Relaxed structures from a DFT study of the reaction GeCl2(g) → GeCl2* (addition to dangling bonds; the Ge atom bridges the two sites) at the two atoms of one dimer (bare Si and bare Si) on otherwise H-covered Si(001)-2×1

They can include metastable forms and reference structures, such as a clean host or a free molecule. Learned potentials proposed many of the starting structures, and made any amorphous part.

A slab (Cl2GeH46Si112), relaxed in r2SCAN+rVV10 with the first 64 atoms held:
161
Lattice="15.3748 0 0 0 15.3748 0 0 0 27.5" pbc="T T F"
H 1.922 0.789 6
H 5.766 0.789 6
H 9.609 0.789 6
H 13.453 0.789 6
H 1.922 3.055 6
H 5.766 3.055 6
H 9.609 3.055 6
H 13.453 3.055 6
H 1.922 4.633 6
H 5.766 4.633 6
H 9.609 4.633 6
H 13.453 4.633 6
H 1.922 6.899 6
H 5.766 6.899 6
H 9.609 6.899 6
H 13.453 6.899 6
H 1.922 8.476 6
H 5.766 8.476 6
H 9.609 8.476 6
H 13.453 8.476 6
H 1.922 10.742 6
H 5.766 10.742 6
H 9.609 10.742 6
H 13.453 10.742 6
H 1.922 12.32 6
H 5.766 12.32 6
H 9.609 12.32 6
H 13.453 12.32 6
H 1.922 14.586 6
H 5.766 14.586 6
H 9.609 14.586 6
H 13.453 14.586 6
Si 1.922 1.922 6.968
Si 5.766 1.922 6.968
Si 9.609 1.922 6.968
Si 13.453 1.922 6.968
Si 1.922 5.766 6.968
Si 5.766 5.766 6.968
Si 9.609 5.766 6.968
Si 13.453 5.766 6.968
Si 1.922 9.609 6.968
Si 5.766 9.609 6.968
Si 9.609 9.609 6.968
Si 13.453 9.609 6.968
Si 1.922 13.453 6.968
Si 5.766 13.453 6.968
Si 9.609 13.453 6.968
Si 13.453 13.453 6.968
Si 0 1.922 8.327
Si 3.844 1.922 8.327
Si 7.687 1.922 8.327
Si 11.531 1.922 8.327
Si 0 5.766 8.327
Si 3.844 5.766 8.327
Si 7.687 5.766 8.327
Si 11.531 5.766 8.327
Si 0 9.609 8.327
Si 3.844 9.609 8.327
Si 7.687 9.609 8.327
Si 11.531 9.609 8.327
Si 0 13.453 8.327
Si 3.844 13.453 8.327
Si 7.687 13.453 8.327
Si 11.531 13.453 8.327
Si 3.874 0 9.683
Si 7.654 0 9.682
Si 11.569 0 9.685
Si 15.343 0 9.683
Si 3.866 3.843 9.68
Si 7.652 3.843 9.678
Si 11.569 3.847 9.69
Si 15.34 3.844 9.686
Si 3.867 7.687 9.683
Si 7.662 7.687 9.684
Si 11.579 7.687 9.688
Si 15.343 7.687 9.689
Si 3.866 11.532 9.68
Si 7.652 11.532 9.678
Si 11.569 11.527 9.69
Si 15.34 11.53 9.686
Si 1.921 0 10.959
Si 9.61 0 10.951
Si 1.917 3.847 10.962
Si 9.602 3.838 10.953
Si 1.919 7.687 10.969
Si 9.621 7.687 10.957
Si 1.917 11.528 10.962
Si 9.602 11.536 10.953
Si 5.765 0 11.119
Si 13.458 0 11.129
Si 5.761 3.83 11.108
Si 13.458 3.852 11.14
Si 5.766 7.687 11.109
Si 13.462 7.687 11.146
Si 5.761 11.544 11.108
Si 13.458 11.523 11.14
Si 1.92 1.922 12.273
Si 9.612 1.918 12.27
Si 1.911 5.764 12.285
Si 9.656 5.768 12.279
Si 1.912 9.611 12.285
Si 9.656 9.607 12.279
Si 1.92 13.453 12.274
Si 9.612 13.456 12.27
Si 5.76 1.918 12.522
Si 13.461 1.923 12.532
Si 5.742 5.757 12.492
Si 5.742 9.618 12.492
Si 5.76 13.457 12.522
Si 13.461 13.452 12.531
Si 13.474 5.768 12.559
Si 13.474 9.606 12.559
Si 7.761 5.702 13.733
Si 7.76 9.673 13.733
Si 0.117 1.926 13.776
Si 3.735 1.92 13.764
Si 7.793 1.914 13.755
Si 11.424 1.921 13.762
Si 0.124 5.774 13.815
Si 3.74 5.757 13.757
Si 11.446 5.77 13.805
Si 0.124 9.6 13.815
Si 3.74 9.618 13.757
Si 11.446 9.605 13.805
Si 0.117 13.448 13.776
Si 3.735 13.455 13.764
Si 7.793 13.46 13.755
Si 11.424 13.454 13.762
Si 8.64 7.687 14.524
Si 0.721 0 14.989
Si 3.129 0 14.986
Si 8.408 0 14.985
Si 10.817 0 14.983
Si 0.73 3.839 15.01
Si 3.138 3.84 14.987
Si 8.429 3.821 14.984
Si 10.83 3.834 15.002
Si 0.774 7.687 15.029
Si 3.173 7.687 14.969
Si 0.73 11.535 15.009
Si 3.138 11.535 14.987
Si 10.83 11.541 15.002
Si 8.429 11.554 14.984
Si 10.916 7.687 15.076
H 3.741 7.688 16.35
H 0.191 0 16.384
H 3.672 0 16.377
H 7.866 0 16.376
H 11.349 0 16.377
H 0.222 3.809 16.409
H 3.694 3.841 16.372
H 11.301 3.778 16.411
H 7.857 3.861 16.361
H 0.352 7.687 16.449
H 3.694 11.534 16.372
H 7.858 11.513 16.361
H 0.221 11.564 16.409
H 11.301 11.598 16.411
Cl 13.356 5.963 16.775
Cl 13.356 9.41 16.777
Ge 11.995 7.686 17.419

A slab (Cl2GeH46Si112), relaxed in r2SCAN+rVV10 with the first 64 atoms held:
161
Lattice="15.3748 0 0 0 15.3748 0 0 0 27.5" pbc="T T F"
H 1.922 0.789 6
H 5.766 0.789 6
H 9.609 0.789 6
H 13.453 0.789 6
H 1.922 3.055 6
H 5.766 3.055 6
H 9.609 3.055 6
H 13.453 3.055 6
H 1.922 4.633 6
H 5.766 4.633 6
H 9.609 4.633 6
H 13.453 4.633 6
H 1.922 6.899 6
H 5.766 6.899 6
H 9.609 6.899 6
H 13.453 6.899 6
H 1.922 8.476 6
H 5.766 8.476 6
H 9.609 8.476 6
H 13.453 8.476 6
H 1.922 10.742 6
H 5.766 10.742 6
H 9.609 10.742 6
H 13.453 10.742 6
H 1.922 12.32 6
H 5.766 12.32 6
H 9.609 12.32 6
H 13.453 12.32 6
H 1.922 14.586 6
H 5.766 14.586 6
H 9.609 14.586 6
H 13.453 14.586 6
Si 1.922 1.922 6.968
Si 5.766 1.922 6.968
Si 9.609 1.922 6.968
Si 13.453 1.922 6.968
Si 1.922 5.766 6.968
Si 5.766 5.766 6.968
Si 9.609 5.766 6.968
Si 13.453 5.766 6.968
Si 1.922 9.609 6.968
Si 5.766 9.609 6.968
Si 9.609 9.609 6.968
Si 13.453 9.609 6.968
Si 1.922 13.453 6.968
Si 5.766 13.453 6.968
Si 9.609 13.453 6.968
Si 13.453 13.453 6.968
Si 0 1.922 8.327
Si 3.844 1.922 8.327
Si 7.687 1.922 8.327
Si 11.531 1.922 8.327
Si 0 5.766 8.327
Si 3.844 5.766 8.327
Si 7.687 5.766 8.327
Si 11.531 5.766 8.327
Si 0 9.609 8.327
Si 3.844 9.609 8.327
Si 7.687 9.609 8.327
Si 11.531 9.609 8.327
Si 0 13.453 8.327
Si 3.844 13.453 8.327
Si 7.687 13.453 8.327
Si 11.531 13.453 8.327
Si 3.875 0.001 9.682
Si 7.655 0 9.684
Si 11.566 0.001 9.682
Si 15.341 0 9.685
Si 3.877 3.843 9.683
Si 7.653 3.843 9.682
Si 11.568 3.842 9.68
Si 15.346 3.842 9.681
Si 3.877 7.688 9.685
Si 7.652 7.688 9.686
Si 11.558 7.689 9.688
Si 15.341 7.688 9.684
Si 3.878 11.53 9.685
Si 7.656 11.53 9.686
Si 11.564 11.529 9.685
Si 15.344 11.532 9.683
Si 9.611 3.838 10.948
Si 1.922 0 10.958
Si 9.613 0.001 10.954
Si 1.923 3.844 10.958
Si 1.921 7.688 10.959
Si 9.603 7.692 10.967
Si 1.923 11.531 10.959
Si 9.611 11.527 10.963
Si 5.763 0.001 11.122
Si 13.452 -0.001 11.129
Si 5.765 3.844 11.124
Si 13.457 3.839 11.119
Si 5.764 7.69 11.131
Si 13.45 7.69 11.125
Si 5.766 11.529 11.128
Si 13.455 11.535 11.123
Si 1.922 1.922 12.274
Si 9.61 1.922 12.271
Si 1.922 5.766 12.274
Si 9.598 5.757 12.263
Si 1.92 9.61 12.275
Si 9.589 9.61 12.297
Si 1.922 13.453 12.275
Si 9.615 13.456 12.267
Si 5.764 1.922 12.525
Si 13.453 1.923 12.529
Si 5.763 5.764 12.527
Si 13.465 5.761 12.515
Si 5.765 9.61 12.538
Si 13.458 9.615 12.525
Si 5.763 13.456 12.521
Si 13.451 13.452 12.532
Si 11.43 5.735 13.739
Si 7.799 13.46 13.746
Si 0.11 1.922 13.768
Si 3.734 1.922 13.768
Si 7.795 1.921 13.762
Si 11.42 1.923 13.768
Si 0.111 5.765 13.769
Si 3.733 5.766 13.768
Si 7.793 5.768 13.762
Si 0.11 9.611 13.771
Si 3.73 9.61 13.77
Si 7.781 9.618 13.807
Si 11.429 9.642 13.77
Si 0.11 13.453 13.768
Si 3.735 13.453 13.768
Si 11.418 13.451 13.772
Si 10.735 7.678 14.85
Si 0.718 0 14.988
Si 3.127 0 14.988
Si 8.401 -0.001 14.979
Si 10.809 0.001 14.987
Si 0.717 3.843 14.989
Si 3.126 3.844 14.987
Si 8.395 3.843 14.983
Si 10.803 3.842 14.992
Si 0.713 7.687 14.99
Si 3.122 7.687 14.989
Si 8.351 7.677 15.023
Si 0.718 11.533 14.991
Si 3.127 11.533 14.99
Si 10.791 11.543 15.013
Si 8.381 11.561 15.003
H 0.182 0 16.382
H 3.662 0.001 16.381
H 11.342 0.003 16.382
H 0.181 3.844 16.382
H 3.662 3.844 16.381
H 7.86 3.835 16.377
H 11.346 3.859 16.382
H 0.175 7.685 16.382
H 3.658 7.686 16.383
H 0.181 11.533 16.383
H 3.663 11.533 16.383
H 11.341 11.539 16.399
H 7.82 11.647 16.376
H 7.86 15.367 16.37
Cl 11.294 7.606 16.937
Ge 8.601 7.279 17.495
Cl 8.376 9.369 18.166
